Relaxed structures: PtRh2S4

One point defect at a time was put into PtRh2S4: S vacancy; Pt-on-Rh antisite; Xe interstitial. The perfect cell has 28 atoms. Its lattice was held, and the atoms relaxed.

PtRh2S4 (I41/amd), relaxed in r2SCAN:
{"group": "I4_1/amd", "origin": 2, "cell": {"a": 6.977, "c": 9.865}, "sites": [["Pt", "4a", 0, 0.25, 0.875], ["Rh", "8d", 0, 0, 0.5], ["S", "16h", 0, 0.0207, 0.2598]]}

A neutral S vacancy in PtRh2S4 (I41/amd), 28-atom cell, relaxed in r2SCAN:
27
Lattice="4.9334 4.9334 0 4.9334 -4.9334 0 0 0 -9.8654" pbc="T T T"
S 3.824 -3.819 -8.728
S 1.115 -1.109 -8.728
Rh 3.669 3.669 -8.655
Rh 1.246 1.246 -8.617
S 6.228 -1.326 -8.481
S 3.608 1.294 -8.481
Pt 7.194 2.26 -7.607
S 1.349 1.349 -6.234
S 3.578 3.578 -6.249
Rh 6.204 -1.207 -6.114
Rh 3.726 1.271 -6.114
S 6.052 1.118 -6.017
Pt 4.913 4.913 -4.952
S 6.079 -1.101 -3.796
S 3.832 1.146 -3.796
Rh 3.762 -1.171 -3.66
Rh 6.204 1.27 -3.667
S 3.632 -3.543 -3.631
S 1.39 -1.302 -3.631
Pt 2.459 2.459 -2.461
S 3.607 -1.327 -1.357
S 6.271 1.338 -1.321
Rh 8.641 1.218 -1.247
Rh 6.152 3.707 -1.247
S 1.14 1.14 -1.127
S 3.797 3.797 -1.143
Pt 4.915 -0.019 -0.035

A neutral S vacancy in PtRh2S4 (I41/amd), 28-atom cell, relaxed in PBEsol:
27
Lattice="4.8929 4.8929 0 4.8929 -4.8929 0 0 0 -9.7848" pbc="T T T"
S 3.795 -3.795 -8.66
S 1.098 -1.098 -8.66
Rh 3.629 3.629 -8.585
Rh 1.237 1.237 -8.548
S 6.167 -1.314 -8.402
S 3.579 1.274 -8.402
Pt 7.144 2.251 -7.535
S 1.343 1.343 -6.186
S 3.538 3.538 -6.206
Rh 6.131 -1.191 -6.056
Rh 3.702 1.238 -6.056
S 6.004 1.111 -5.959
Pt 4.871 4.871 -4.913
S 6.035 -1.085 -3.764
S 3.808 1.142 -3.764
Rh 3.743 -1.15 -3.654
S 3.609 -3.504 -3.604
S 1.389 -1.284 -3.604
Rh 6.158 1.265 -3.628
Pt 2.437 2.437 -2.445
S 3.572 -1.321 -1.36
S 6.221 1.328 -1.303
Rh 8.568 1.206 -1.242
Rh 6.099 3.675 -1.242
S 1.128 1.128 -1.115
S 3.766 3.766 -1.13
Pt 4.873 -0.02 -0.034

A neutral Pt-on-Rh antisite in PtRh2S4 (I41/amd), 28-atom cell, relaxed in r2SCAN:
{"group": "P2/m", "cell": {"a": 6.977, "b": 6.977, "c": 9.865, "beta": 90.0}, "sites": [["Pt", "1c", 0, 0, 0.5], ["Pt", "2m", 0.249, 0, 0.8748], ["Pt", "2n", 0.2478, 0.5, 0.6254], ["Rh", "1b", 0, 0.5, 0], ["Rh", "1e", 0.5, 0.5, 0], ["Rh", "1g", 0.5, 0, 0.5], ["Rh", "4o", 0.2519, 0.2514, 0.2489], ["S", "2m", 0.0235, 0, 0.2569], ["S", "2m", 0.4798, 0, 0.2594], ["S", "2n", 0.0224, 0.5, 0.2397], ["S", "2n", 0.4807, 0.5, 0.2401], ["S", "4o", 0.2503, 0.271, 0.0092], ["S", "4o", 0.2532, 0.2311, 0.4894]]}

A neutral Pt-on-Rh antisite in PtRh2S4 (I41/amd), 28-atom cell, relaxed in PBEsol:
{"group": "P2/m", "cell": {"a": 6.92, "b": 6.92, "c": 9.785, "beta": 90.0}, "sites": [["Pt", "1c", 0, 0, 0.5], ["Pt", "2m", 0.249, 0, 0.8748], ["Pt", "2n", 0.2475, 0.5, 0.6253], ["Rh", "1b", 0, 0.5, 0], ["Rh", "1e", 0.5, 0.5, 0], ["Rh", "1g", 0.5, 0, 0.5], ["Rh", "4o", 0.252, 0.2517, 0.2487], ["S", "2m", 0.0247, 0, 0.2565], ["S", "2m", 0.4794, 0, 0.2596], ["S", "2n", 0.0227, 0.5, 0.2394], ["S", "2n", 0.4809, 0.5, 0.2397], ["S", "4o", 0.2503, 0.2715, 0.0092], ["S", "4o", 0.2538, 0.2311, 0.4886]]}

A neutral Xe interstitial in PtRh2S4 (I41/amd), 28-atom cell, relaxed in r2SCAN:
29
Lattice="4.9334 4.9334 0 4.9334 -4.9334 0 0 0 -9.8654" pbc="T T T"
Xe 5.807 -2.964 -9.471
S 6.074 3.669 -8.937
S 7.998 1.01 -8.624
Rh 3.886 3.791 -8.554
S 6.585 -0.497 -8.343
S 4.139 1.61 -8.331
Rh 2.365 0.346 -8.043
Pt 2.477 -2.119 -7.265
Rh 6.378 -1.137 -6.121
S 1.466 1.381 -6.131
S 3.78 3.698 -6.111
S 3.988 -1.085 -5.965
Rh 3.836 1.297 -5.993
S 6.186 1.19 -5.931
Pt 0.015 0.006 -4.512
Rh 3.695 -1.334 -3.683
S 6.037 -1.222 -3.742
S 3.8 0.99 -3.71
S 6.326 3.352 -3.7
Rh 6.081 1.101 -3.639
S 8.328 1.306 -3.542
S 0.868 0.794 -2.436
Pt 2.482 2.366 -2.448
S 3.434 -1.45 -1.387
Rh 6.054 3.564 -1.4
S 6.016 1.222 -1.32
Rh 8.286 1.1 -1.216
S 8.649 -1.176 -1.147
Pt 4.33 0.156 -0.115

A neutral Xe interstitial in PtRh2S4 (I41/amd), 28-atom cell, relaxed in PBEsol:
29
Lattice="4.8929 4.8929 0 4.8929 -4.8929 0 0 0 -9.7848" pbc="T T T"
Xe 5.764 -2.983 -9.387
S 6.024 3.641 -8.856
S 7.92 1.017 -8.589
Rh 3.841 3.781 -8.486
S 6.486 -0.51 -8.308
S 4.131 1.614 -8.25
Rh 2.376 0.328 -7.958
Pt 2.442 -2.147 -7.181
Rh 6.316 -1.135 -6.093
S 1.448 1.369 -6.085
S 3.745 3.675 -6.083
S 3.95 -1.064 -5.916
S 6.137 1.171 -5.893
Rh 3.812 1.301 -5.934
Pt 4.927 -4.857 -4.529
S 5.995 -1.223 -3.741
S 3.749 0.988 -3.675
S 6.272 3.333 -3.661
Rh 3.668 -1.318 -3.646
Rh 6.023 1.086 -3.618
S 8.264 1.296 -3.505
S 0.85 0.788 -2.402
Pt 2.463 2.366 -2.408
S 3.415 -1.439 -1.364
Rh 6.004 3.533 -1.371
S 5.961 1.214 -1.321
Rh 8.214 1.103 -1.184
S 8.578 -1.16 -1.115
Pt 4.344 0.135 -0.097
